Relaxed structures: amorphous SiO2/HfO2 with an oxide layer of 75% Li and 25% Mg

Each slab has the added oxide between SiO2 below and HfO2 above. Learned potentials melted, quenched and relaxed it. DFT then relaxed only its middle, for up to 12 steps.

A slab (Hf24Li6Mg2O101Si24), relaxed in r2SCAN:
157
Lattice="10.5 0 0 0 10.5 0 0 0 28" pbc="T T F"
O 5.676 0.878 5.327
O 5.989 3.707 5.459
O 4.788 8.552 5.543
O 7.83 5.786 5.734
O 5.156 6.067 6.089
Si 5.198 10.013 6.146
Si 5.959 2.256 6.209
Si 6.423 5.077 6.235
O -0.001 6.681 6.182
O 2.629 6.923 6.221
Si 4.192 7.309 6.449
O 2.158 2.069 6.603
O 1.403 4.589 6.598
Si 8.938 6.659 6.589
O 8.448 8.192 6.582
O 8.978 0.225 6.817
O 7.445 2.252 6.832
O 3.774 10.405 6.815
Si 1.363 6.176 6.921
O 10.113 2.678 7.125
O 6.44 9.789 7.167
O 4.737 2.256 7.309
Si 1.163 3.161 7.285
Si 3.377 1.341 7.399
Si 8.837 1.728 7.429
Si 8.029 9.513 7.375
O 6.666 4.734 7.829
O 4.245 7.67 8.046
O 8.926 6.031 8.1
O 1.363 6.406 8.549
O 6.693 7.176 8.67
O 1.645 3.34 8.84
Si 7.486 5.762 8.783
O 2.813 1.052 8.896
O 8.643 1.626 9.037
O 8.263 9.516 8.985
Si 5.213 7.354 9.287
Si 2.477 2.395 9.899
O 4.825 5.866 9.867
Si 8.711 0.249 9.96
Si 1.154 6.372 10.129
O 3.776 3.377 10.203
O 7.743 5.523 10.335
O 5.068 8.46 10.425
O 10.1 10.116 10.528
Li 2.743 10.169 10.465
O 10.347 5.575 10.621
Si 3.849 4.913 10.72
O 1.106 7.913 10.655
O 2.398 5.601 10.785
O 7.839 0.656 11.243
O 1.902 1.773 11.232
Si 8.951 6.075 11.288
Si 10.405 8.775 11.45
O 9.125 7.706 11.464
Si 4.88 8.788 12.039
O 3.448 9.499 12.139
O 4.307 4.854 12.289
O 6.174 9.644 12.462
Si 7.018 0.525 12.619
O 8.583 5.253 12.605
Li 1.137 2.697 12.744
Li 1.913 0.195 12.815
Li 2.169 8.249 12.751
O 0.59 9.265 12.782
O 4.977 7.36 12.86
O 6.015 1.761 12.974
Li 4.741 3.135 13.15
Si 4.227 6.04 13.468
O 2.661 6.543 13.588
O 10.177 3.336 13.721
Si 9.513 4.798 13.874
O 0.021 6.126 13.889
O 7.864 0.562 14.034
O 1.699 1.384 14.372
O 4.917 5.336 14.718
Si 1.425 6.346 14.694
Hf 6.203 1.4 15.05
O 4.271 2.307 14.957
Li 6.769 5.683 14.978
Mg 10.31 1.848 15.079
O 8.424 4.765 15.071
O 5.118 10.253 15.152
O 1.629 4.898 15.333
Si 2.862 1.657 15.45
O 1.515 7.715 15.574
O 6.679 2.917 16.407
Mg 4.857 4.338 16.528
O 2.978 0.366 16.561
O 2.39 2.675 16.623
O 10.142 0.334 16.719
O 10.081 2.972 16.73
O 6.778 0.453 16.944
O 6.631 5.484 16.935
O 9.87 8.349 16.907
Hf 1.259 9.219 16.95
Hf 4.894 9.68 16.989
Hf 8.349 4.299 17.062
O 10.05 5.526 17.069
Hf 1.276 4.352 17.214
O 6.455 8.399 17.2
O 3.174 5.201 17.294
O 3.472 8.365 17.345
Hf 8.311 9.508 17.42
O 4.71 2.84 18.201
Hf 2.955 1.706 18.434
Hf 10.122 1.661 18.375
Hf 6.467 1.876 18.377
Hf 6.687 6.78 18.445
O 8.268 2.818 18.534
Hf 3.019 6.748 18.462
Hf 10.036 6.951 18.467
O 1.272 8.065 18.539
O 1.36 0.295 18.776
O 4.791 0.306 18.778
O 1.286 2.871 18.791
O 8.322 8.09 18.834
O 8.486 0.293 18.917
O 8.314 5.541 18.893
O 1.269 5.612 18.939
O 4.879 6.11 18.993
O 3.08 1.518 20.564
O 6.58 1.521 20.565
O 10.073 1.523 20.565
O 3.082 6.768 20.563
O 6.579 6.771 20.563
O 10.073 6.772 20.564
O 3.085 4.242 20.755
O 6.585 4.244 20.761
O 10.085 4.246 20.761
O 3.086 9.492 20.756
O 6.586 9.495 20.761
O 10.084 9.497 20.761
Hf 1.335 0.108 21.048
Hf 4.836 0.109 21.049
Hf 1.335 5.358 21.047
Hf 4.835 5.359 21.048
Hf 8.334 0.112 21.052
Hf 8.334 5.362 21.05
Hf 3.085 2.773 22.148
Hf 10.084 2.776 22.15
Hf 3.085 8.022 22.146
Hf 6.585 8.022 22.149
Hf 10.084 8.025 22.149
Hf 6.585 2.774 22.15
O 1.332 1.479 22.517
O 4.835 1.479 22.52
O 8.33 1.483 22.525
O 1.332 6.729 22.515
O 4.835 6.728 22.519
O 8.33 6.732 22.522
O 1.337 3.92 22.574
O 4.833 3.921 22.575
O 8.336 3.924 22.576
O 1.337 9.17 22.573
O 4.834 9.17 22.575
O 8.336 9.173 22.577

A slab (Hf24Li6Mg2O101Si24), relaxed in r2SCAN:
157
Lattice="10.5 0 0 0 10.5 0 0 0 27" pbc="T T F"
O 1.223 1.496 5.183
O 0.797 4.043 5.175
O 8.543 4.627 5.151
O 10.306 6.548 5.173
O 5.775 4.204 5.412
O 3.434 2.932 5.467
O 0.224 9.252 5.511
Si 10.056 5 5.656
Si 1.808 2.898 5.791
Si 1.114 0.074 5.964
Si 7.151 4.893 5.975
O 6.842 6.506 6.007
O 2.092 7.518 6.004
O 2.669 10.062 6.017
Si 0.482 7.724 6.055
O 4.549 8.046 6.313
Si 4.738 3.371 6.369
Si 3.081 8.616 6.651
Si 5.918 7.465 6.944
O 5.706 2.26 7.14
O 0.391 0.531 7.332
O 10.038 4.964 7.287
O 1.788 3.089 7.429
O 7.397 4.171 7.422
O 6.677 8.809 7.426
O 8.363 1.619 7.517
O 4.088 4.281 7.566
O 0.072 7.45 7.631
Li 5.334 0.437 7.767
Si 7.131 2.637 7.907
Si 9.507 0.617 8.139
O 5.611 6.534 8.237
O 2.691 8.867 8.217
O 8.942 9.605 8.244
Si 2.647 4.184 8.301
O 1.87 5.605 8.291
Si 0.286 5.98 8.312
O 3.927 0.65 8.772
Si 7.537 9.067 8.772
Si 3.16 9.93 9.425
O 6.762 2.408 9.498
O 6.876 10.379 9.475
O 9.899 1.149 9.597
Si 6.254 6.584 9.725
O 7.383 7.798 9.732
O 2.829 3.649 9.78
O 10.246 5.79 9.796
O 7.152 5.323 10.172
O 4.122 8.967 10.341
Si 6.834 1.124 10.524
O 1.952 10.404 10.491
O 5.111 6.683 10.826
Si 9.598 0.597 11.086
O 9.429 9.517 11.205
O 8.195 1.393 11.43
Si 2.591 3.672 11.358
Si 10.439 5.426 11.374
Si 4.247 7.904 11.528
O 5.809 0.679 11.688
O 1.214 4.472 11.663
O 9.079 4.528 11.748
Si 7.59 5.213 11.731
Si 1.829 0.696 11.907
O 2.623 2.147 11.894
O 3.88 4.368 12.029
O 0.231 1.162 12.094
O 10.366 6.785 12.188
O 6.585 4.116 12.423
O 3.041 7.341 12.357
O 7.603 6.614 12.541
Hf 8.973 8.168 12.633
O 5.321 8.599 12.554
Li 8.504 2.932 12.729
Si 5.989 10.03 12.905
Si 5.081 4.271 13.082
O 2.322 0.051 13.264
O 7.532 9.654 13.276
O 5.067 5.602 14.024
O 5.183 0.182 14.137
Mg 3.322 1.596 14.128
Mg 3.479 6.867 14.141
O 4.869 3.077 14.158
Li 6.579 6.859 14.246
Li 0.018 1.969 14.31
O 8.802 3.115 14.516
O 9.547 8.34 14.456
O 1.77 2.92 14.604
Li 6.301 1.782 14.682
Li 2.223 9.609 14.928
O 3.632 8.257 15.519
O 9.982 0.398 15.65
O 3.142 5.665 15.745
O 6.668 8.295 15.696
O 3.361 0.468 15.85
O 6.969 5.612 15.811
Hf 8.516 9.444 15.752
O 6.943 0.36 15.918
Hf 5.068 4.523 15.976
O 10.358 5.137 16.022
Hf 1.725 4.136 16.094
Hf 8.477 4.154 16.089
Hf 5.044 9.636 16.099
O 6.48 3.114 16.415
O 3.665 3.291 16.755
O 1.409 7.882 17.133
O 8.778 7.966 17.157
O 1.262 2.621 17.321
Hf 3.215 7.072 17.334
Hf 10.338 1.182 17.429
O 8.822 2.635 17.388
Hf 6.854 6.972 17.367
Hf 3.086 1.498 17.483
Hf 7.051 1.519 17.504
Hf 10.388 6.646 17.462
O 5.118 5.577 17.73
O 5.034 8.175 17.652
O 5.083 0.523 17.818
O 8.565 0.104 17.922
O 1.649 5.471 17.945
O 8.505 5.526 17.932
O 1.555 0.19 17.972
O 3.32 1.408 19.554
O 6.825 1.408 19.554
O 10.313 1.411 19.559
O 3.329 6.662 19.56
O 6.824 6.661 19.563
O 10.323 6.663 19.568
O 3.324 4.134 19.745
O 6.823 4.133 19.754
O 10.321 4.137 19.757
O 3.32 9.382 19.753
O 6.823 9.38 19.756
O 10.319 9.383 19.76
Hf 1.57 0 20.043
Hf 8.569 0 20.043
Hf 1.574 5.253 20.044
Hf 5.074 5.252 20.042
Hf 8.571 5.253 20.05
Hf 5.072 10.496 20.037
Hf 3.322 2.665 21.136
Hf 6.821 2.66 21.14
Hf 10.32 2.665 21.144
Hf 3.322 7.914 21.146
Hf 6.821 7.913 21.15
Hf 10.321 7.916 21.153
O 1.569 1.373 21.511
O 5.072 1.369 21.506
O 8.567 1.37 21.517
O 1.58 6.621 21.518
O 5.073 6.618 21.519
O 8.57 6.62 21.525
O 1.575 3.813 21.566
O 5.069 3.81 21.567
O 8.569 3.812 21.574
O 1.571 9.064 21.574
O 5.071 9.062 21.57
O 8.569 9.064 21.578

A slab (Hf24Li6Mg2O101Si24), relaxed in r2SCAN:
157
Lattice="10.5 0 0 0 10.5 0 0 0 28" pbc="T T F"
O 4.267 8.167 5.402
O 4.216 2.88 5.53
O 5.078 5.465 5.455
O 3.462 0.288 5.645
O 9.48 2.924 5.842
O 1.594 2.156 5.924
O 6.843 3.628 5.894
O 1.657 8.867 6.041
Si 5.203 6.975 6.081
Si 3.172 1.799 6.201
Si 5.261 3.991 6.155
O 6.788 7.422 6.183
Si 3.259 9.254 6.152
O 10.28 0.239 6.277
O 8.656 5.58 6.364
O 9.494 8.159 6.413
Si 0.085 1.847 6.473
Si 8.335 3.964 6.469
Si 8.275 7.118 6.845
Si 0.212 9.227 6.764
O 4.516 6.729 7.521
O 3.715 9.208 7.722
O 3.427 1.845 7.812
O 4.916 3.97 7.767
O 8.313 3.641 8.049
O 0.013 2.103 8.075
O 0.502 9.185 8.383
O 8.092 7.309 8.465
Si 3.869 7.798 8.52
Si 4.4 2.756 8.741
Si 9.313 2.744 8.943
O 2.362 7.375 8.948
O 5.733 1.923 9.136
O 8.37 1.551 9.495
Si 1.109 8.246 9.52
Si 8.876 7.05 9.846
O 10.478 7.13 9.777
O 4.633 7.844 9.976
Si 6.883 1.377 10.097
O 3.629 3.191 10.063
O 10.001 3.432 10.227
O 6.651 10.276 10.231
O 8.639 5.605 10.514
O 1.395 9.243 10.739
O 8.259 8.133 10.809
Li 2.824 4.6 10.852
Si 9.69 4.629 11.268
Si 7.294 9.28 11.326
Li 3.372 1.967 11.493
O 6.838 2.148 11.523
Si 4.595 8.055 11.611
O 0.669 5.173 11.717
O 3.571 9.215 12.048
O 6.07 8.542 12.074
O 8.316 10.12 12.226
Si 1.971 9.527 12.257
O 4.212 6.682 12.45
Li 0.275 1.543 12.546
O 8.859 4.246 12.594
O 1.816 0.557 12.771
O 2.688 3.975 12.768
O 4.76 2.475 12.971
Si 6.38 2.227 13.084
Si 1.193 4.601 13.193
Li 7.779 5.813 13.246
O 1.21 8.482 13.208
O 0.376 3.226 13.433
O 9.142 1.56 13.604
Si 8.156 0.257 13.703
O 6.609 0.776 13.782
Si 9.141 3.218 13.935
Si 3.755 3.391 13.867
O 7.214 3.285 13.973
Si 4.695 6.298 14.016
O 6.242 6.554 14.138
O 1.297 5.758 14.262
O 4.596 4.659 14.398
O 8.784 6.354 14.656
Li 7.522 7.87 14.715
O 8.505 9.637 14.761
Mg 1.869 0.742 15.014
O 3.11 2.509 15.034
Hf 1.538 7.677 14.981
O 3.65 6.886 15.118
Li 6.587 4.733 15.161
O 2.658 9.454 15.267
O 9.461 3.597 15.429
O 0.244 0.43 16.326
O 10.403 7.968 16.291
Hf 8.778 6.184 16.506
Hf 9.093 9.702 16.742
O 2.253 4.493 16.806
O 7.645 4.499 16.805
O 7.793 7.96 16.766
O 8.036 0.923 16.918
O 2.692 0.927 17.049
Mg 8.735 2.786 17.028
O 5.701 6.151 17.05
O 2.232 7.666 16.959
Hf 3.495 2.828 17.146
Hf 3.466 9.465 17.13
Hf 3.688 6.148 17.249
O 5.405 2.353 17.338
O 5.365 10.01 17.333
O 10.274 5.961 17.985
O 10.394 2.673 18.109
Hf 0.939 0.862 18.221
Hf 6.552 0.898 18.234
O 4.337 4.438 18.179
O 4.355 7.865 18.169
Hf 6.339 4.443 18.314
Hf 6.355 7.88 18.269
Hf 0.984 4.363 18.373
Hf 0.805 7.804 18.352
O 10.227 9.584 18.47
O 2.318 2.653 18.828
O 7.485 2.719 18.848
O 2.228 9.591 18.773
O 7.471 9.59 18.828
O 2.215 6.13 18.89
O 7.406 6.181 18.885
O 1.029 0.89 20.474
O 6.279 0.887 20.474
O 1.029 4.388 20.476
O 6.277 4.39 20.476
O 1.029 7.89 20.473
O 6.279 7.885 20.473
O 3.557 0.89 20.675
O 8.809 0.886 20.674
O 3.557 4.392 20.674
O 8.807 4.384 20.675
O 3.558 7.89 20.672
O 8.808 7.887 20.671
Hf 2.446 2.64 20.958
Hf 7.696 2.635 20.96
Hf 2.446 6.141 20.959
Hf 7.697 6.136 20.958
Hf 2.446 9.639 20.959
Hf 7.697 9.638 20.958
Hf 5.032 0.888 22.061
Hf 10.285 0.885 22.061
Hf 5.031 4.389 22.062
Hf 10.283 4.384 22.061
Hf 5.034 7.888 22.06
Hf 10.282 7.886 22.06
O 1.08 2.637 22.432
O 6.327 2.637 22.43
O 1.081 6.139 22.432
O 6.331 6.141 22.433
O 1.08 9.637 22.432
O 6.329 9.64 22.43
O 3.886 2.642 22.487
O 9.139 2.635 22.486
O 3.889 6.142 22.485
O 9.14 6.136 22.483
O 3.888 9.638 22.485
O 9.139 9.636 22.485

A slab (Hf24Li6Mg2O101Si24), relaxed in r2SCAN:
157
Lattice="10.5 0 0 0 10.5 0 0 0 28" pbc="T T F"
O 6.141 0.869 5.326
O 4.824 8.987 5.447
O 5.346 5.989 5.504
O 8.602 1.873 5.613
O 6.362 3.542 5.553
O 3.577 0.885 5.947
Si 7.016 2.098 5.953
Si 4.957 0.007 6.054
O 0.947 1.643 6.087
O 10.083 3.88 6.076
O 9.335 6.486 6.137
Si 5.143 7.518 6.114
O 1.465 5.712 6.181
Si 9.977 2.309 6.422
Si 5.979 4.816 6.483
Si 10.425 5.354 6.633
O 6.708 7.78 6.595
O 1.809 9.721 6.739
Si 2.174 0.802 6.767
Si 7.979 6.825 7.013
O 3.753 7.246 6.977
O 7.331 5.355 7.202
Si 2.366 6.455 7.331
O 6.782 2.084 7.566
O 5.356 10.391 7.652
O 5.014 4.557 7.763
O 1.222 7.476 7.877
O 9.706 1.882 7.968
Si 1.21 9.049 8.086
O 10.347 5.186 8.248
O 8.545 7.534 8.332
Si 6.513 0.741 8.423
O 2.41 1.189 8.363
O 10.334 9.829 8.362
O 7.905 10.429 8.441
O 2.702 5.34 8.458
Si 9.359 0.531 8.803
Li 8.893 4.373 8.796
Si 4.13 4.897 9.079
O 2.275 9.331 9.363
Si 2.444 0.419 9.79
O 5.954 1.279 9.848
O 4.197 3.435 9.856
Si 8.596 7.238 9.937
O 4.563 6.113 9.996
O 8.338 5.635 10.222
O 9.086 1.004 10.319
O 6.805 3.678 10.423
O 1.099 0.923 10.495
Si 5.497 2.704 10.522
O 7.315 7.955 10.636
Mg 3.487 7.531 10.709
O 9.888 7.679 10.845
O 3.512 0.658 10.958
Si 10.304 1.334 11.292
Si 7.415 4.866 11.32
O 10.469 2.9 11.595
O 1.906 7.547 11.738
O 4.953 8.25 11.78
Si 6.372 7.534 11.895
O 0.232 5.485 11.99
O 6.357 5.865 12.03
Si 0.434 7.102 11.984
Li 4.782 10.053 11.995
O 5.185 2.551 12.085
Si 10.037 4.147 12.509
O 8.406 4.273 12.481
O 10.14 0.396 12.579
Hf 3.457 1.816 12.756
O 7.083 7.964 13.3
O 4.253 0.416 13.644
Li 4.465 5.1 13.614
O 0.004 7.459 13.641
O 3.263 3.532 13.907
O 1.49 1.581 14.014
O 10.477 3.894 14.036
Si 0.101 0.733 14.077
Li 10.344 5.715 14.666
O 4.739 6.787 14.689
O 2.287 8.093 14.707
O 9.381 1.489 14.804
O 0.313 9.831 14.843
Si 0.698 8.285 14.875
Hf 6.306 8.352 15.037
Hf 1.839 3.276 15.263
O 7.076 10.113 15.291
Li 4.09 0.368 15.411
Mg 9.067 3.471 15.382
Si 3.639 7.666 15.446
O 1.586 5.288 15.554
O 8.728 5.428 15.672
O 4.484 9.012 15.841
Hf 8.267 0.701 16.34
O 0.296 7.807 16.448
O 3.095 1.922 16.456
O 7.588 2.589 16.47
O 0.179 2.961 16.577
O 7.105 7.794 16.819
O 3.241 7.112 16.949
Hf 1.444 6.054 17.344
Hf 8.309 6.133 17.376
O 9.732 10.326 17.42
O 7.033 4.832 18.032
O 7.203 0.403 18.084
O 10.111 5.392 18.085
Hf 3.351 1.227 18.238
O 2.091 4.465 18.2
O 2.051 9.974 18.197
O 4.715 10.143 18.34
Hf 7.005 2.9 18.352
Hf 0.158 8.995 18.368
Hf 0.245 3.414 18.467
Hf 3.535 8.544 18.459
Hf 6.793 9.035 18.51
O 8.746 7.922 18.834
O 5.041 2.425 18.868
Li 3.789 4.219 18.927
O 1.706 2.079 19.043
O 8.884 2.535 18.982
O 1.681 7.511 18.95
O 5.299 7.678 19.004
O 0.003 3.611 20.623
O 3.496 3.613 20.621
O 7.004 3.61 20.619
O 0.002 8.86 20.618
O 3.496 8.863 20.617
O 7.004 8.861 20.615
O 0.006 1.084 20.812
O 3.504 1.088 20.811
O 7.006 1.085 20.813
O 0.007 6.332 20.813
O 3.504 6.336 20.812
O 7.006 6.334 20.807
Hf 1.754 2.205 21.105
Hf 5.256 2.203 21.104
Hf 8.756 2.202 21.105
Hf 1.754 7.454 21.104
Hf 5.256 7.452 21.099
Hf 8.757 7.451 21.1
Hf 0.006 4.867 22.206
Hf 3.504 4.87 22.204
Hf 7.007 4.869 22.2
Hf 0.005 10.116 22.202
Hf 3.504 10.119 22.202
Hf 7.005 10.115 22.2
O 1.756 0.768 22.631
O 5.255 0.766 22.63
O 8.756 0.765 22.632
O 1.754 3.577 22.577
O 5.254 3.578 22.572
O 8.755 3.575 22.575
O 1.757 6.019 22.634
O 5.258 6.018 22.627
O 8.754 6.018 22.629
O 1.752 8.827 22.573
O 5.255 8.826 22.567
O 8.754 8.824 22.57

A slab (Hf24Li6Mg2O101Si24), relaxed in r2SCAN:
157
Lattice="10.5 0 0 0 10.5 0 0 0 28" pbc="T T F"
O 1.266 4.502 5.438
O 0.423 7.21 5.547
O 9.204 5.132 5.615
O 2.024 1.841 5.764
O 6.231 4.824 5.803
O 1.295 9.807 5.831
O 7.524 7.031 5.872
Si 0.225 5.643 6.003
O 9.134 9.117 5.986
O 6.347 9.361 5.953
O 3.734 3.728 6.147
Si 7.704 5.474 6.209
Si 2.143 3.384 6.267
Si 0.193 8.676 6.271
Si 7.675 8.526 6.433
O 3.873 10.435 6.355
Si 2.305 0.413 6.497
Si 4.957 4.532 6.831
Si 5.14 9.681 7.028
O 4.251 5.845 7.47
O 0.579 5.734 7.596
O 1.551 3.405 7.809
O 7.866 5.01 7.758
O 4.654 8.32 7.767
O 0.396 8.59 7.863
O 5.615 3.677 8.048
O 2.048 0.667 8.081
O 7.579 8.41 8.059
O 5.914 10.472 8.23
O 7.849 2.363 8.497
Si 7.139 3.821 8.577
Si 4.088 7.032 8.557
Si 1.022 4.642 8.721
O 2.556 7.418 8.908
Li 5.212 1.581 9.015
Si 7.001 9.549 9.053
Si 1.189 8.236 9.211
O 8.244 0.003 9.388
Si 2.304 0.594 9.653
Si 7.869 1.506 9.907
O 4.772 6.543 9.913
O 1.891 9.55 9.913
O 3.778 1.02 10.003
O 7.149 4.228 10.113
O 0.839 4.755 10.212
O 1.178 1.547 10.325
O 6.286 9.026 10.384
O 6.403 1.568 10.498
O 0.381 7.702 10.537
O 9.117 1.949 10.826
Si 10.451 1.172 11.279
Li 10.258 5.809 11.397
O 10.203 10.088 11.387
Si 4.744 6.376 11.548
Mg 4.819 1.46 11.615
Si 7.333 4.64 11.702
Si 0.422 8.716 11.923
O 5.92 5.406 11.994
O 8.647 5.412 11.981
Si 5.988 9.072 12.005
O 3.327 5.771 12.062
O 4.984 7.821 12.223
Li 3.195 10.071 12.52
O 7.172 3.263 12.64
O 5.189 10.327 12.615
O 3.149 1.552 12.668
O 1.786 8.906 12.703
O 7.405 8.946 12.739
O 0.301 1.684 12.787
O 9.86 8.024 12.965
Si 3.043 5.291 13.618
O 1.597 4.52 13.821
Si 8.634 8.749 13.756
O 3.976 3.988 13.947
Si 9.947 1.248 14.118
Hf 2.375 2.531 14.053
O 9.188 10.318 14.058
Si 7.532 3.156 14.219
Li 2.231 8.172 14.417
Li 5.238 0.6 14.539
O 9.016 2.526 14.465
O 3.316 6.566 14.559
O 6.593 1.992 14.951
O 7.123 4.533 14.968
O 8.124 7.847 15.003
O 0.686 1.413 15.167
O 3.712 1.922 15.417
Mg 5.237 3.585 15.379
Li 0.587 5.286 15.506
Hf 7.236 6.491 16.223
O 2.404 8.379 16.323
O 5.506 7.703 16.485
O 5.24 5.179 16.61
Hf 3.633 6.789 16.644
O 2.12 5.398 16.661
O 8.96 5.566 16.704
O 5.476 10.458 16.663
O 8.985 10.488 16.745
Hf 7.228 1.125 16.959
O 1.979 0.513 17.228
Hf 0.062 1.312 17.202
Hf 3.883 1.297 17.327
O 5.765 2.485 17.448
O 8.617 2.456 17.553
O 0.502 3.197 17.572
O 7.496 7.915 17.934
Hf 5.564 8.986 18.15
Hf 9.101 4.339 18.216
O 0.26 8.236 18.161
Hf 2.051 9.159 18.161
O 3.449 2.982 18.261
Hf 1.946 4.403 18.324
Hf 5.303 4.21 18.375
O 3.772 7.998 18.388
Hf 9.066 9.136 18.355
O 7.169 0.008 18.716
O 7.18 5.02 18.712
O 3.735 5.449 18.816
O 3.914 10.455 18.822
O 0.049 0.223 18.866
O 0.219 5.348 18.895
O 1.976 4.112 20.455
O 5.479 4.104 20.458
O 8.976 4.107 20.455
O 1.971 9.358 20.454
O 5.477 9.355 20.46
O 8.967 9.358 20.458
O 1.974 6.635 20.64
O 5.473 6.628 20.648
O 8.971 6.632 20.645
O 1.976 1.382 20.656
O 5.476 1.379 20.663
O 8.974 1.383 20.659
Hf 0.223 0.268 20.944
Hf 0.223 5.517 20.933
Hf 3.722 5.515 20.938
Hf 7.223 5.513 20.938
Hf 3.724 0.268 20.95
Hf 7.225 0.265 20.951
Hf 1.976 2.854 22.041
Hf 5.478 2.85 22.045
Hf 8.978 2.853 22.043
Hf 1.972 8.098 22.034
Hf 5.474 8.096 22.038
Hf 8.972 8.097 22.037
O 0.225 4.143 22.406
O 3.723 4.141 22.41
O 7.228 4.141 22.413
O 0.219 9.387 22.409
O 3.719 9.386 22.413
O 7.222 9.385 22.418
O 0.227 1.702 22.472
O 3.725 1.702 22.477
O 7.227 1.7 22.479
O 0.224 6.947 22.46
O 3.72 6.946 22.464
O 7.223 6.944 22.465

A slab (Hf24Li6Mg2O101Si24), relaxed in r2SCAN:
157
Lattice="10.5 0 0 0 10.5 0 0 0 28" pbc="T T F"
O 4.432 2.27 5.356
O 1.666 3.479 5.473
O 6.175 0.134 5.641
O 9.395 3.806 5.7
O 7.003 2.709 5.774
O 8.606 9.774 6.025
Si 5.783 1.675 6.083
Si 3.135 2.977 6.089
O 7.207 5.324 6.316
O 6.801 7.912 6.298
O 0.163 8.031 6.348
Si 0.353 3.848 6.424
Si 7.929 3.869 6.427
Si 7.053 9.508 6.468
O 0.58 0.2 6.582
O 3.737 4.37 6.654
O 2.503 6.864 6.801
Si 10.016 9.482 6.765
O 0.433 5.36 7.041
O 2.725 1.775 7.095
Si 6.63 6.561 7.203
Si 0.928 6.899 7.254
Si 3.577 5.791 7.4
O 5.041 6.431 7.492
Si 1.262 1.297 7.584
O 0.365 2.667 7.571
O 5.627 1.62 7.718
O 8.175 3.65 8.013
O 6.676 9.743 8.041
O 9.646 9.429 8.333
O 7.392 6.573 8.648
Si 6.426 0.661 8.775
O 2.892 5.455 8.832
O 0.65 7.372 8.809
O 1.536 0.612 9.013
O 7.923 1.244 9.038
Si 8.086 2.818 9.414
Si 10.238 8.496 9.485
O 5.626 0.249 10.071
O 9.481 3.081 10.172
O 0.868 4.933 10.242
Si 7.851 6.812 10.197
O 8.989 7.994 10.324
Li 4.207 1.218 10.434
O 6.829 3.184 10.448
Si 2.364 5.601 10.37
O 0.815 9.2 10.499
Si 1.264 0.284 10.567
O 8.702 5.483 10.621
Si 9.956 4.476 10.821
Li 5.951 8.992 10.77
O 2.41 7.001 11.092
O 6.666 7.211 11.165
O 3.271 4.587 11.304
O 2.633 0.586 11.385
O 0.024 0.903 11.395
O 4.909 2.057 12.029
Si 6.24 2.992 11.971
Mg 1.209 8.01 12.128
O 10.146 4.305 12.439
O 5.577 4.406 12.563
Li 6.766 6.039 12.665
Si 3.933 4.589 12.776
O 7.489 2.571 12.927
O 10.255 7.01 12.859
Si 0.067 0.501 13.001
Hf 3.316 1.427 13.154
O 0.585 9.513 13.237
Si 9.7 5.633 13.425
O 9.026 0.563 13.593
O 1.153 1.574 13.583
O 3.16 3.42 13.623
Li 9.471 8.543 13.558
O 3.805 5.941 13.7
O 4.58 10.396 13.741
O 8.157 5.599 13.78
Mg 0.554 3.323 14.114
Si 8.135 1.809 14.23
O 0.03 5.091 14.712
O 9.348 2.592 15.069
O 6.895 1.576 15.23
Hf 4.384 7.018 15.238
O 3.159 1.08 15.299
Li 8.634 4.536 15.288
O 6.206 7.505 15.27
Si 4.13 10.25 15.274
O 3.5 8.766 15.491
Li 1.379 5.388 15.692
O 1.377 3.431 16.579
O 5.013 0.053 16.664
O 8.708 0.178 16.817
O 4.634 2.971 16.878
O 7.987 5.235 16.86
O 4.806 5.938 16.854
O 1.205 0.713 17.034
Hf 6.31 1.825 17.149
Hf 9.944 1.872 17.137
Hf 2.802 2.091 17.113
O 0.862 6.38 17.115
Hf 6.838 6.824 17.082
O 8.723 7.735 17.199
O 8.113 2.605 17.397
Si 10.121 7.134 17.821
O 6.477 8.549 18.2
O 3.077 8.749 18.316
Hf 4.627 4.569 18.449
Hf 1.293 4.699 18.449
Hf 8.41 9.665 18.374
O 10.12 3.443 18.523
O 10.458 8.575 18.523
Hf 4.81 9.641 18.528
Hf 1.495 9.911 18.525
Hf 8.104 4.245 18.562
O 6.261 3.338 18.728
O 2.876 3.422 18.669
O 6.529 0.554 18.817
O 3.143 0.765 18.838
O 6.501 5.872 18.924
O 9.965 0.636 18.958
O 2.98 5.857 18.982
O 9.842 5.994 18.968
O 1.255 4.763 20.58
O 4.754 4.766 20.578
O 8.264 4.764 20.58
O 1.257 10.013 20.579
O 4.758 10.017 20.579
O 8.264 10.013 20.58
O 1.256 2.041 20.775
O 4.753 2.044 20.772
O 8.254 2.042 20.777
O 1.253 7.291 20.779
O 4.752 7.293 20.776
O 8.25 7.29 20.778
Hf 3.004 0.93 21.063
Hf 6.503 0.932 21.064
Hf 10.005 0.928 21.063
Hf 3.002 6.181 21.065
Hf 6.501 6.18 21.066
Hf 10.002 6.178 21.066
Hf 1.256 3.515 22.164
Hf 4.753 3.516 22.163
Hf 8.257 3.515 22.164
Hf 1.254 8.766 22.165
Hf 4.753 8.766 22.164
Hf 8.254 8.765 22.165
O 3.003 4.811 22.537
O 6.505 4.809 22.535
O 10.006 4.809 22.539
O 3.003 10.061 22.535
O 6.505 10.06 22.534
O 10.005 10.059 22.537
O 3.006 2.369 22.589
O 6.502 2.37 22.588
O 10.005 2.369 22.587
O 3.004 7.62 22.59
O 6.499 7.619 22.592
O 10.001 7.618 22.589
